Relaxed crystal structures

K2CdO2 (Pbcn), relaxed in r2SCANh:
{"group": "Pbcn", "cell": {"a": 9.963, "b": 6.168, "c": 6.178}, "sites": [["K", "8d", 0.1554, 0.1021, 0.1082], ["Cd", "4c", 0, 0.5374, 0.25], ["O", "8d", 0.0989, 0.3008, 0.4799]]}
